Relaxed structures: amorphous SiO2/HfO2 with an oxide layer of 50% Cs and 50% Na

Each slab has the added oxide between SiO2 below and HfO2 above. Learned potentials melted, quenched and relaxed it. DFT then relaxed only its middle, for up to 12 steps.

A slab (Cs4Hf24Na4O100Si24), relaxed in r2SCAN:
156
Lattice="10.5 0 0 0 10.5 0 0 0 29" pbc="T T F"
O 8.595 2.858 5.098
O 0.786 3.398 5.274
O 10.207 0.818 5.362
O 5.875 2.416 5.419
O 2.65 5.409 5.436
O 3.262 2.797 5.573
O 3.583 8.041 5.646
O 1.741 9.798 5.638
Si 10.053 2.413 5.7
O 4.184 0.282 5.858
Si 7.246 3.088 5.999
Si 2.167 3.931 5.977
Si 4.482 1.883 6.103
O 9.866 8.601 6.056
O 5.073 6.066 6.21
O 7.477 7.368 6.248
Si 3.209 9.513 6.234
Si 0.245 10.005 6.172
O 7.181 4.684 6.282
Si 3.532 6.531 6.25
Si 6.567 6.095 6.785
Si 8.673 8.107 7.08
O 10.048 2.59 7.31
O 7.49 2.323 7.408
O 2.063 4.099 7.612
O 4.572 2.184 7.693
O 2.935 6.519 7.771
O 3.147 9.309 7.836
O 0.291 10.341 7.763
O 8.343 9.506 7.875
Si 8.811 2.454 8.33
O 8.938 7.068 8.35
O 6.499 6.269 8.406
Si 2.335 5.307 8.682
O 8.594 4.16 8.759
Si 9.527 10.202 8.772
Si 8.07 5.734 8.923
O 9.095 1.214 9.264
Si 4.845 1.696 9.295
Si 3.228 9.409 9.452
O 4.281 0.147 9.616
O 0.978 5.37 9.579
O 6.418 1.708 9.794
O 3.553 5.341 9.795
O 3.716 8 10.137
O 9.75 9.524 10.174
O 1.805 9.617 10.226
O 4.062 2.684 10.296
O 8.007 5.946 10.499
Si 3.628 6.529 10.906
O 0.183 7.431 10.885
Cs 6.825 8.809 10.883
Si 0.516 8.994 11.028
Si 0.716 5.952 11.089
Si 7.041 1.874 11.376
O 7.924 3.335 11.393
Si 8.317 4.875 11.681
O 10.006 5.083 11.849
O 2.215 6.218 11.759
O 7.955 0.719 11.897
O 4.92 6.69 11.886
Si 4.306 2.8 11.96
O 5.665 1.916 12.236
O 4.917 4.286 12.311
Cs 0.363 2.051 12.431
O 0.485 9.39 12.554
O 3.035 2.468 12.775
O 7.301 5.448 12.815
Si 5.64 5.564 12.929
Na 7.827 0.04 14.069
Na 3.884 8.277 14.086
Si 0.363 9.289 14.227
O 5.306 6.055 14.39
O 10.422 0.288 14.627
O 9.615 8.364 14.71
O 1.781 8.811 14.762
Cs 10.391 5.376 15.261
O 6.684 8.699 15.417
O 6.406 1.134 15.518
O 3.895 10.199 15.507
Cs 3.668 2.697 15.636
O 0.715 2.749 15.873
O 7.91 6.529 16.315
Hf 5.916 6.729 16.282
O 4.061 7.69 16.31
Hf 10.378 1.212 16.45
Hf 8.539 8.368 16.448
Hf 5.496 9.948 16.522
O 8.423 0.065 16.616
Si 7.388 1.367 16.784
O 8.383 2.649 16.849
Hf 2.592 9.052 16.751
O 1.09 7.669 17.079
Na 2.89 5.987 17.206
O 5.363 5.15 17.315
O 1.314 0.115 17.448
O 6.105 8.168 17.887
O 6.282 1.051 17.969
O 4.13 9.968 18.099
O 0.224 4.607 18.182
O 9.271 8.256 18.301
O 9.898 1.518 18.467
Hf 9.219 3.454 18.652
O 2.761 8.026 18.879
O 7.557 4.357 19.046
O 3.349 4.72 19
Hf 0.632 7.993 19
O 2.924 1.674 19.212
Hf 5.524 4.662 19.232
Hf 1.09 1.006 19.411
Hf 4.661 8.225 19.395
Hf 4.761 1.052 19.515
Hf 1.575 4.593 19.696
Na 7.863 7.672 19.914
O 5.503 2.805 20.057
O 0.514 2.912 20.141
O 0.725 6.343 20.119
O 5.61 6.484 20.055
O 0.7 9.717 20.096
O 5.555 9.815 20.189
O 4.284 1.077 21.766
O 9.535 1.083 21.76
O 4.281 4.58 21.764
O 9.529 4.582 21.761
O 4.283 8.081 21.767
O 9.532 8.074 21.764
O 1.56 1.076 21.962
O 6.812 1.077 21.953
O 1.558 4.577 21.966
O 6.808 4.577 21.954
O 1.56 8.071 21.965
O 6.81 8.078 21.955
Hf 0.446 2.826 22.248
Hf 5.694 2.826 22.245
Hf 5.694 6.327 22.244
Hf 0.447 9.824 22.247
Hf 5.693 9.827 22.248
Hf 0.444 6.324 22.253
Hf 8.281 1.077 23.343
Hf 8.278 4.576 23.345
Hf 8.279 8.076 23.346
Hf 3.031 1.074 23.351
Hf 3.032 4.575 23.352
Hf 3.031 8.073 23.354
O 4.324 2.826 23.717
O 9.572 2.829 23.716
O 4.327 6.327 23.72
O 9.573 6.326 23.725
O 4.325 9.829 23.723
O 9.573 9.83 23.714
O 1.883 2.825 23.778
O 7.131 2.827 23.771
O 1.885 6.324 23.784
O 7.132 6.327 23.769
O 1.883 9.823 23.776
O 7.133 9.827 23.771

A slab (Cs4Hf24Na4O100Si24), relaxed in r2SCAN:
156
Lattice="10.5 0 0 0 10.5 0 0 0 29" pbc="T T F"
O 2.804 2.815 5.088
O 8.186 3.61 5.069
O 5.684 2.677 5.236
O 4.209 0.537 5.299
O 9.304 6.249 5.326
O 0.268 4.088 5.409
O 7.726 0.898 5.453
O 0.856 7.983 5.511
Si 4.201 2.12 5.661
Si 7.235 2.443 5.744
Si 9.264 4.665 5.743
O 6.186 9.282 5.732
O 3.549 8.567 5.819
O 8.827 8.846 5.752
Si 1.425 3.113 5.98
Si 9.853 7.605 6.062
Si 4.667 9.713 6.12
Si 7.643 9.903 6.145
O 0.707 1.694 6.374
Si 2.077 8.446 6.494
O 1.689 9.894 7.099
O 4.124 2.274 7.267
O 8.797 4.752 7.297
O 7.365 2.613 7.366
O 1.978 3.761 7.365
Si 0.971 0.713 7.656
O 2.145 7.383 7.727
O 10.065 7.369 7.688
O 4.688 10.034 7.708
O 7.71 10.076 7.755
Si 2.926 2.761 8.234
Si 7.881 3.848 8.284
O 10.11 0.345 8.419
O 1.993 1.491 8.664
Si 0.854 7.152 8.692
O 6.546 4.494 8.919
Si 8.654 10.41 9.008
Si 4.789 9.968 9.322
O 3.583 3.536 9.44
O 8.91 3.594 9.506
O 0.946 5.719 9.457
O 6.347 9.674 9.707
O 6.309 6.854 9.813
O 8.139 1.158 9.89
O 0.771 8.249 9.877
O 8.774 9.16 10.021
O 4.291 0.768 10.14
O 4.361 8.581 10.185
Si 6.352 5.323 10.293
Si 5.978 8.274 10.472
Si 3.73 3.949 10.98
Si 8.864 3.986 11.076
O 4.979 4.974 11.074
Si 1.069 5.452 11.066
Na 2.013 0.779 11.308
O 7.607 5.007 11.277
O 2.336 4.553 11.446
Si 7.86 1.326 11.475
O 10.233 4.67 11.535
Si 0.665 8.269 11.547
Si 8.412 9 11.611
Si 4.745 1.21 11.717
O 6.305 1.622 11.694
O 6.906 8.336 11.811
O 3.945 2.644 11.883
O 1.274 6.785 11.923
O 8.669 2.646 11.965
O 9.597 8.058 12.106
O 1.361 9.492 12.178
O 8.355 10.498 12.256
O 4.202 0.274 12.824
Cs 3.687 7.927 13.752
Na 3.295 1.81 14.351
Cs 10.145 5.499 14.589
O 1.648 3.189 14.94
O 1.877 6.868 15.535
Cs 6.22 5.989 15.937
O 8.35 8.017 16.027
Na 2.563 9.834 16.332
Na 6.627 9.546 16.583
O 3.273 1.541 16.702
Hf 2.298 3.358 16.723
O 4.617 8.614 16.693
Cs 9.679 1.263 16.803
O 3.853 4.55 16.932
Si 1.395 7.235 16.984
O 0.631 8.7 17.03
O 0.14 6.296 17.593
Hf 9.22 8.089 17.68
O 0.577 3.513 17.951
O 8.235 3.419 18.221
O 2.519 7.066 18.198
O 8.238 9.729 18.249
O 8.18 6.42 18.411
O 2.832 9.959 18.515
Hf 4.005 1.21 18.618
O 5.227 6.438 18.565
Hf 4.308 8.355 18.585
Hf 9.543 4.832 18.69
O 5.511 10.399 18.747
O 5.454 2.708 18.845
O 2.929 3.03 18.795
Hf 4.397 4.589 18.926
O 0.522 1.185 19.731
O 0.448 8.284 19.818
Hf 7.158 3.102 19.9
Hf 7.171 9.885 19.932
Hf 1.393 2.944 19.996
Hf 6.849 6.587 19.994
O 5.791 8.319 20.043
Hf 1.546 9.962 20.048
O 0.5 4.875 20.124
Hf 1.612 6.665 20.057
O 5.931 4.745 20.258
O 7.904 1.275 20.412
O 8.417 4.743 20.445
O 3.08 5.042 20.39
O 3.045 1.198 20.469
O 2.991 8.237 20.484
O 8.232 8.209 20.495
O 1.838 3.025 22.097
O 7.089 3.033 22.1
O 1.843 6.531 22.096
O 7.091 6.53 22.102
O 1.841 10.037 22.101
O 7.092 10.03 22.101
O 4.367 3.029 22.294
O 9.616 3.031 22.297
O 4.369 6.531 22.298
O 9.619 6.529 22.29
O 4.371 10.031 22.291
O 9.618 10.03 22.298
Hf 3.252 1.279 22.584
Hf 8.504 1.28 22.584
Hf 3.256 4.78 22.58
Hf 8.503 4.78 22.585
Hf 3.257 8.282 22.582
Hf 8.505 8.279 22.585
Hf 0.59 3.029 23.684
Hf 5.837 3.029 23.684
Hf 0.591 6.528 23.68
Hf 5.841 6.529 23.688
Hf 0.591 10.03 23.686
Hf 5.84 10.03 23.684
O 1.883 1.281 24.06
O 4.691 1.279 24.111
O 7.132 1.282 24.055
O 9.942 1.281 24.112
O 1.885 4.779 24.05
O 4.692 4.78 24.109
O 7.134 4.782 24.06
O 9.944 4.782 24.11
O 1.885 8.282 24.052
O 4.694 8.283 24.112
O 7.135 8.28 24.058
O 9.944 8.277 24.111

A slab (Cs4Hf24Na4O100Si24), relaxed in r2SCAN:
156
Lattice="10.5 0 0 0 10.5 0 0 0 29" pbc="T T F"
O 7.322 1.73 5.129
O 6.641 9.567 5.209
O 9.236 10.458 5.238
O 7.77 4.581 5.447
O 7.495 7.1 5.395
O 0.609 8.67 5.354
O 1.306 0.767 5.598
Si 7.697 0.242 5.681
O 10.034 6.24 5.66
O 4.83 7.526 5.797
O 2.22 6.694 5.854
Si 6.352 8.117 5.941
Si 0.179 10.134 5.892
Si 7.357 3.101 6.036
Si 8.454 5.959 6.037
O 3.028 2.708 6.068
O 4.219 4.967 6.157
Si 0.727 7.261 6.155
Si 3.73 6.478 6.421
O 5.844 3.1 6.653
Si 1.938 1.7 6.77
Si 4.263 3.494 6.824
O 8.655 2.882 6.964
O 7.672 0.173 7.315
O 6.643 8.289 7.524
O 0.143 10.117 7.523
O 0.671 2.4 7.571
O 8.443 6.073 7.67
O 0.541 7.594 7.755
O 2.887 0.908 7.856
O 3.634 6.554 8.019
Si 9.725 2.888 8.152
Si 7.491 9.409 8.324
O 3.903 3.24 8.416
Si 0.024 8.908 8.603
Na 6.83 1.923 8.84
O 10.012 4.357 8.786
O 8.914 8.853 8.877
Si 3.528 1.766 9.083
Si 8.787 5.367 9.133
O 4.88 0.908 9.284
O 4.212 8.816 9.309
O 9.431 2.008 9.501
Si 3.786 7.236 9.483
O 7.525 4.406 9.557
O 6.696 9.775 9.675
O 0.943 9.322 9.837
Si 5.102 9.972 10.006
O 2.294 7.146 10.129
O 9.302 6.227 10.399
O 4.904 6.554 10.42
O 2.701 1.708 10.453
O 0.881 3.605 10.573
Si 10.08 2.682 10.893
O 6.746 2.175 10.967
Si 1.518 8.29 10.976
Si 7.229 3.656 11.051
O 3.355 4.654 11.067
O 8.863 3.494 11.627
Si 1.868 4.383 11.631
O 4.877 10.06 11.582
O 6.131 4.646 11.748
Si 4.686 5.479 11.683
O 0.334 1.469 11.751
O 0.17 7.913 11.754
Si 1.987 1.719 11.942
Si 10.005 6.417 11.929
O 2.573 8.883 11.99
O 0.922 5.566 12.151
Cs 8.088 10.358 12.354
O 2.096 3.156 12.705
Si 3.686 9.819 12.718
O 2.803 0.709 12.877
O 4.303 6.062 13.078
O 9.076 6.375 13.175
O 4.289 9.24 14.023
Cs 6.607 7.277 14.44
Na 2.939 7.192 14.515
Cs 9.06 3.698 14.934
Cs 3.868 3.636 15.184
Na 10.46 6.952 15.198
O 1.163 5.109 15.728
O 6.543 4.979 15.84
O 1.672 8.395 15.98
Na 3.57 9.763 15.977
O 2.792 0.563 17.471
O 7.761 3.144 17.599
Hf 1.036 5.033 17.612
O 10.312 6.842 17.594
O 7.668 7.004 17.62
O 5.339 10.316 17.643
O 10.436 3.188 17.672
Hf 6.456 5.109 17.691
O 5.17 6.976 17.733
O 7.841 10.313 17.682
O 5.26 3.238 17.784
Hf 1.187 8.417 17.827
O 0.228 10.352 17.862
Hf 6.67 1.54 18.142
O 2.46 3.558 18.058
O 2.349 6.438 18.239
Hf 6.601 8.636 18.194
Hf 1.349 1.698 18.262
O 2.802 8.775 19.018
Hf 3.877 10.466 19.106
Hf 9.073 3.352 19.204
O 7.917 5.065 19.229
Hf 9.057 6.806 19.21
Hf 3.987 3.249 19.308
Hf 3.914 6.998 19.272
Hf 9.244 10.296 19.253
O 8.046 1.546 19.559
O 10.398 5.073 19.618
O 8.007 8.607 19.581
O 2.777 1.598 19.72
O 5.282 1.561 19.667
O 10.472 1.599 19.739
O 4.782 5.122 19.652
O 10.446 8.512 19.666
O 5.207 8.667 19.703
O 1.6 3.341 21.337
O 6.848 3.346 21.33
O 1.602 6.847 21.335
O 6.849 6.843 21.328
O 1.601 10.343 21.34
O 6.85 10.344 21.329
O 4.319 3.344 21.521
O 9.574 3.345 21.529
O 4.324 6.845 21.529
O 9.572 6.847 21.524
O 4.322 10.347 21.522
O 9.575 10.344 21.53
Hf 0.191 1.595 21.821
Hf 5.439 1.596 21.809
Hf 0.187 5.098 21.815
Hf 5.436 5.094 21.811
Hf 0.191 8.595 21.82
Hf 5.439 8.596 21.809
Hf 2.853 3.343 22.919
Hf 8.1 3.344 22.916
Hf 2.853 6.844 22.92
Hf 8.1 6.844 22.914
Hf 2.857 10.344 22.921
Hf 8.103 10.343 22.916
O 1.558 1.596 23.297
O 4.002 1.595 23.338
O 6.807 1.597 23.283
O 9.247 1.594 23.342
O 1.555 5.099 23.288
O 3.997 5.09 23.34
O 6.802 5.095 23.286
O 9.245 5.097 23.339
O 1.561 8.593 23.295
O 4.003 8.598 23.339
O 6.807 8.595 23.284
O 9.249 8.592 23.343

A slab (Cs4Hf24Na4O100Si24), relaxed in r2SCAN:
156
Lattice="10.5 0 0 0 10.5 0 0 0 29" pbc="T T F"
O 2.17 0.05 5.092
O 4.675 0.869 5.117
O 9.89 1.242 5.052
O 7.197 1.579 5.295
O 4.207 8.718 5.454
O 5.341 3.475 5.573
Si 0.76 0.581 5.745
Si 3.661 10.243 5.722
Si 5.706 1.906 5.837
O 4.379 6.017 5.831
O 2.787 3.875 5.934
Si 8.631 1.666 6.045
Si 4.265 4.461 6.286
Si 4.683 7.5 6.444
O 0.191 9.733 6.452
O 8.65 3.185 6.634
O 0.354 4.46 6.602
O 1.183 1.843 6.67
O 6.298 7.531 6.706
Si 1.56 3.396 6.881
O 8.454 5.859 7.009
Si 9.352 4.511 7.238
O 8.646 0.603 7.287
O 3.704 10.429 7.347
O 5.608 1.663 7.454
Si 7.62 7.162 7.593
O 8.622 8.437 7.59
Si 9.533 9.768 7.594
O 3.813 7.754 7.8
O 4.452 4.374 7.911
Si 4.726 0.668 8.377
O 2.054 3.38 8.427
O 2.509 5.856 8.72
O 9.582 4.357 8.834
Si 3.198 4.409 8.941
O 10.252 9.988 9.041
O 7.153 6.981 9.136
Na 0.31 6.571 9.221
O 1.938 8.455 9.168
O 5.763 10.278 9.221
Si 3.161 7.274 9.312
O 3.74 1.375 9.455
Na 8.357 1.268 9.783
O 4.652 7.239 10.036
Si 0.922 9.347 10.036
O 3.768 4.103 10.39
Si 6.189 7.31 10.432
Si 9.727 4.253 10.473
O 1.736 0.047 10.774
O 0.765 4.755 10.797
Si 3.163 0.848 10.877
O 2.463 6.836 10.937
Si 5.897 10.256 10.88
O 9.234 2.869 11.012
O 8.892 5.549 10.967
O 0.047 8.4 11.014
O 6.467 8.759 11.131
O 6.881 0.844 11.433
O 4.33 10.361 11.464
O 6.564 6.306 11.652
O 2.838 2.113 11.825
Si 1.671 5.733 11.775
Si 3.642 3.577 11.937
Na 7.058 3.03 12.211
Si 8.059 6 12.294
O 2.592 4.673 12.616
Si 10.333 7.934 12.61
O 4.979 3.474 12.715
O 8.765 7.426 12.733
O 0.731 6.557 12.822
Cs 0.181 1.789 13.189
O 7.949 4.941 13.451
O 0.151 9.127 13.573
Cs 7.779 9.791 14.206
Cs 4.89 5.717 14.366
Cs 2.911 9.343 14.468
O 3.631 2.296 15.354
Na 8.426 4.809 15.585
O 1.389 0.847 15.876
O 5.85 0.806 15.922
O 1.268 3.61 15.89
O 6.009 3.588 15.945
Si 5.125 2.239 16.036
Si 2.139 2.27 16.036
O 7.483 5.732 17.59
O 2.231 9.108 17.649
O 7.471 9.136 17.631
O 2.318 2.25 17.68
O 4.862 2.255 17.703
O 10.216 5.734 17.671
O 2.218 5.798 17.701
O 10.247 9.171 17.717
O 7.398 2.192 17.817
O 10.274 2.193 17.83
O 4.997 5.771 17.784
O 4.991 9.099 17.756
Hf 0.98 0.363 17.946
Hf 6.316 0.349 17.981
Hf 6.303 4.019 18.036
Hf 0.997 4.066 17.96
Hf 1.06 7.459 18.141
Hf 6.285 7.444 18.169
Hf 8.866 2.188 19.242
Hf 3.603 5.709 19.248
Hf 8.89 5.693 19.23
Hf 3.61 9.209 19.225
Hf 8.883 9.201 19.227
Hf 3.599 2.213 19.314
O 2.468 0.457 19.39
O 2.472 3.962 19.44
O 7.755 0.385 19.462
O 7.757 4.009 19.476
O 7.743 7.434 19.539
O 5.016 0.472 19.637
O 2.486 7.47 19.573
O 10.264 0.393 19.681
O 5.013 3.926 19.681
O 10.265 4.021 19.677
O 10.276 7.438 19.704
O 5.014 7.456 19.745
O 3.873 2.199 21.377
O 9.124 2.193 21.373
O 3.866 5.708 21.381
O 9.117 5.703 21.374
O 3.864 9.206 21.378
O 9.114 9.203 21.372
O 1.151 2.2 21.565
O 6.401 2.201 21.565
O 1.144 5.702 21.572
O 6.393 5.703 21.575
O 1.142 9.204 21.572
O 6.392 9.202 21.574
Hf 0.029 0.452 21.858
Hf 5.279 0.453 21.86
Hf 0.035 3.948 21.856
Hf 5.284 3.95 21.862
Hf 0.029 7.453 21.858
Hf 5.277 7.454 21.866
Hf 2.616 2.2 22.96
Hf 7.868 2.197 22.956
Hf 2.615 5.703 22.963
Hf 7.867 5.7 22.959
Hf 2.612 9.204 22.962
Hf 7.865 9.201 22.958
O 9.158 0.447 23.331
O 3.908 0.453 23.335
O 9.162 3.947 23.325
O 3.911 3.951 23.331
O 3.906 7.458 23.338
O 9.158 7.452 23.329
O 1.465 0.456 23.387
O 6.717 0.454 23.386
O 1.471 3.95 23.386
O 6.723 3.949 23.386
O 1.465 7.453 23.386
O 6.718 7.452 23.389

A slab (Cs4Hf24Na4O100Si24), relaxed in r2SCAN:
156
Lattice="10.5 0 0 0 10.5 0 0 0 30" pbc="T T F"
O 2.688 8.373 5.497
O 5.634 8.903 5.537
O 8.114 7.74 5.594
O 8.917 5.226 5.829
O 0.233 7.231 5.819
O 9.83 2.774 6.042
O 7.098 3.295 6.246
O 2.514 5.866 6.167
Si 4.132 8.754 6.199
O 1.936 1.716 6.317
Si 9.237 6.753 6.257
Si 1.753 7.309 6.344
Si 7.04 8.724 6.341
O 4.581 2.198 6.507
Si 8.638 3.799 6.543
O 4.945 4.82 6.487
O 7.721 10.191 6.56
O 3.812 10.216 6.807
O 10.269 0.332 6.913
Si 0.407 1.832 6.869
Si 5.612 3.394 6.911
Si 3.354 1.25 7.018
Si 3.883 5.871 7.062
O 4.424 7.41 7.087
Si 8.854 0.055 7.673
O 9.16 6.843 7.88
O 6.888 8.104 7.863
O 1.863 7.658 7.964
O 8.757 3.938 8.169
O 0.353 2.418 8.407
O 8.46 1.379 8.523
O 5.71 3.415 8.515
O 3.043 1.366 8.587
O 3.432 5.638 8.617
Si 8.254 7.881 8.734
O 9.001 9.326 8.717
Si 9.342 2.672 9.001
Si 2.546 6.866 9.242
Na 1.548 9.768 9.67
Si 5.702 3.291 10.13
O 1.254 6.34 10.072
Si 3.081 1.792 10.191
O 8.03 7.294 10.197
O 3.308 7.889 10.235
O 4.18 2.899 10.511
O 6.702 2.124 10.622
O 9.575 2.903 10.556
O 1.718 2.441 10.786
O 6.027 4.698 10.817
O 3.392 0.395 10.947
O 0.058 0.461 10.963
O 0.183 8.607 11.141
O 8.145 10.426 11.112
Si 0.242 2.023 11.314
Si 0.666 7.067 11.411
Si 7.108 0.999 11.737
Si 8.398 7.037 11.773
Si 9.534 9.77 11.782
O 9.855 6.247 11.895
Si 3.488 7.616 11.876
O 4.587 6.489 12.086
O 5.757 0.241 12.191
Si 5.809 5.378 12.303
Si 4.136 0.107 12.433
O 1.985 7.128 12.397
O 7.21 6.249 12.492
O 8.644 8.446 12.504
O 3.903 8.972 12.599
O 0 2.357 12.878
O 7.887 1.697 12.99
O 9.795 10.416 13.306
O 5.507 4.476 13.531
O 3.606 0.941 13.628
Si 9.361 1.456 13.694
Cs 2.75 3.607 13.975
Na 10.096 8.592 14.614
Cs 6.335 8.138 14.849
O 9.322 1.839 15.211
Cs 7.785 4.441 15.622
O 8.97 7.124 15.914
Cs 4.932 1.003 16.455
O 9.926 9.844 16.511
Hf 9.311 1.127 17.183
Hf 9.074 8.274 17.415
O 7.191 9.133 17.367
O 7.577 2.138 17.528
O 0.456 1.966 17.803
O 0.12 7.752 18.712
O 8.758 0.13 18.945
O 3.012 0.767 19.032
O 2.755 3.971 19.008
O 5.607 4.267 19.031
Na 1.592 5.941 19.051
O 5.518 7.543 19.14
Na 1.608 9.418 19.137
O 5.893 0.658 19.185
O 8.162 4.296 19.19
O 8.122 7.515 19.228
Hf 1.785 2.311 19.312
Hf 6.811 2.579 19.371
Hf 6.837 9.341 19.385
Hf 6.755 5.895 19.662
O 0.065 2.365 20.471
Hf 4.288 0.6 20.636
Hf 4.096 4.191 20.6
O 0.057 5.719 20.567
Hf 9.691 7.583 20.576
Hf 9.425 4.137 20.732
Hf 9.516 0.481 20.763
O 5.249 2.46 20.78
Hf 4.236 7.657 20.797
O 0.148 9.416 20.825
O 5.422 9.38 20.904
O 8.033 2.313 21.026
O 2.923 6.003 20.989
O 2.948 9.251 21.033
O 5.414 5.823 21.089
O 8.071 9.418 21.107
O 2.77 2.38 21.151
O 8.092 5.864 21.203
O 3.979 0.614 22.785
O 9.228 0.616 22.784
O 3.974 4.124 22.782
O 9.225 4.116 22.785
O 3.98 7.616 22.782
O 9.229 7.619 22.782
O 1.452 0.618 22.98
O 6.702 0.616 22.976
O 1.449 4.117 22.98
O 6.699 4.117 22.979
O 1.455 7.619 22.974
O 6.704 7.618 22.981
Hf 2.565 2.368 23.269
Hf 7.816 2.367 23.268
Hf 2.568 5.868 23.266
Hf 7.816 5.867 23.268
Hf 2.571 9.368 23.268
Hf 7.821 9.367 23.269
Hf 5.236 0.615 24.366
Hf 10.483 0.615 24.368
Hf 5.228 4.117 24.366
Hf 10.479 4.116 24.368
Hf 5.233 7.617 24.368
Hf 10.486 7.617 24.364
O 3.939 2.373 24.737
O 9.188 2.368 24.741
O 3.936 5.87 24.743
O 9.189 5.87 24.739
O 3.944 9.366 24.742
O 9.195 9.369 24.742
O 1.129 2.366 24.795
O 6.379 2.366 24.791
O 1.129 5.868 24.789
O 6.378 5.866 24.793
O 1.135 9.366 24.791
O 6.385 9.369 24.794

A slab (Cs4Hf24Na4O100Si24), relaxed in r2SCAN:
156
Lattice="10.5 0 0 0 10.5 0 0 0 30" pbc="T T F"
O 8.064 9.692 5.47
O 6.904 7.275 5.711
O 8.141 2.042 5.911
O 1.685 6.778 5.981
O 9.667 7.594 5.985
O 1.143 9.414 5.975
O 4.306 6.373 6.107
Si 8.178 8.204 6.175
O 1.596 1.596 6.288
O 2.412 4.269 6.349
Si 8.206 0.493 6.465
Si 0.683 7.931 6.509
Si 2.838 5.842 6.634
O 10.346 3.455 6.663
Si 5.647 7.048 6.763
Si 0.858 0.258 6.856
Si 1.409 3.101 6.922
O 9.749 0.4 6.979
Si 8.802 3.103 6.988
O 8.108 4.556 7.162
O 5.395 8.51 7.492
O 6.993 0.261 7.559
O 7.948 8.412 7.795
O 6.148 6.028 7.911
O 0.767 7.976 8.139
O 2.857 6.079 8.228
Si 6.639 9.309 8.228
O 8.52 2.298 8.384
O 1.36 10.481 8.379
O 1.627 2.932 8.509
Si 7.375 5.182 8.48
Si 0.899 9.18 9.23
O 6.852 3.969 9.414
O 8.119 6.23 9.491
Si 7.786 2.65 9.839
Si 3.265 5.665 9.759
O 6.373 9.486 9.783
Na 4.311 8.725 9.918
Si 1.189 2.695 10.037
O 3.465 4.107 10.016
O 10.081 9.527 10.05
O 4.682 6.403 10.2
O 7.243 1.225 10.328
O 0 1.592 10.326
O 2.083 8.935 10.304
O 0.494 4.147 10.406
O 2.423 2.163 10.894
O 2.267 6.274 10.932
Si 8.05 6.826 11.028
Si 10.157 0.246 11.139
O 8.612 3.382 11.08
Si 7.331 10.141 11.092
O 7.981 8.422 11.244
Si 3.7 3.192 11.456
Si 9.805 4.403 11.483
Si 5.206 5.848 11.682
O 9.314 5.957 11.677
O 4.711 1.925 11.788
O 8.76 0.174 11.906
O 4.977 4.302 11.919
O 6.734 6.287 11.876
Si 2.168 9.491 11.853
O 3.665 10.026 11.9
O 0.899 10.441 12.178
O 6.199 10.262 12.275
Si 2.565 6.696 12.483
Si 4.782 0.541 12.609
O 4.192 6.669 12.727
O 2.777 3.612 12.805
O 2.042 8.196 12.811
O 10.486 3.922 12.905
O 1.717 5.813 13.534
Si 1.474 4.192 13.551
O 4.527 0.625 14.169
Cs 9.322 1.604 14.668
Cs 6.207 8.5 14.693
Na 3.697 2.595 14.881
O 1.498 3.566 15.01
Na 3.387 10.435 16.11
Cs 1.678 7.181 16.314
Cs 6.969 4.936 16.521
O 4.332 8.469 16.711
O 3.288 2.055 17.047
O 10.218 4.853 17.003
O 0.11 1.847 17.148
Hf 1.261 3.501 17.05
O 2.804 4.711 17.77
O 9.51 10.235 18.543
Hf 4.459 8.688 18.604
O 5.765 10.45 18.62
Hf 4.194 1.504 18.7
O 8.324 3.38 18.655
O 5.581 6.684 18.696
O 8.291 6.88 18.71
O 3.185 10.21 18.71
O 5.359 3.476 18.813
O 0.325 6.892 18.823
Hf 9.636 1.751 18.982
O 0.437 3.52 18.962
Hf 9.527 5.153 18.964
Hf 4.143 5.273 19.157
O 3.11 7.279 19.325
Hf 9.502 8.474 19.336
O 2.897 2.118 20.008
O 7.931 1.475 20.192
Hf 6.815 3.319 20.258
Hf 6.815 6.819 20.32
Na 1.764 0.008 20.386
O 7.928 5.079 20.432
Hf 1.52 6.788 20.429
Hf 6.674 10.408 20.431
O 7.939 8.697 20.519
Hf 1.576 3.378 20.554
O 2.727 5.059 20.575
O 5.409 8.629 20.718
O 5.461 1.593 20.81
O 0.164 1.752 20.759
O 0.149 5.2 20.82
O 5.441 5.167 20.85
O 0.35 8.523 20.818
O 1.343 3.385 22.506
O 6.599 3.382 22.515
O 1.348 6.881 22.506
O 6.599 6.875 22.511
O 1.343 10.378 22.506
O 6.593 10.384 22.513
O 4.069 3.381 22.7
O 9.319 3.385 22.711
O 4.071 6.881 22.708
O 9.32 6.884 22.703
O 4.067 10.384 22.708
O 9.313 10.381 22.698
Hf 5.184 1.633 22.997
Hf 10.429 1.631 22.986
Hf 5.186 5.13 22.994
Hf 10.434 5.135 22.992
Hf 5.182 8.632 22.994
Hf 10.433 8.635 22.988
Hf 2.596 3.38 24.09
Hf 7.847 3.382 24.101
Hf 2.595 6.88 24.094
Hf 7.849 6.881 24.096
Hf 2.593 10.381 24.093
Hf 7.847 10.38 24.095
O 1.296 1.631 24.459
O 3.738 1.636 24.518
O 6.55 1.635 24.474
O 8.992 1.627 24.514
O 1.298 5.136 24.469
O 3.74 5.127 24.513
O 6.55 5.131 24.472
O 8.993 5.136 24.519
O 1.3 8.633 24.463
O 3.741 8.63 24.519
O 6.552 8.631 24.465
O 8.994 8.634 24.516
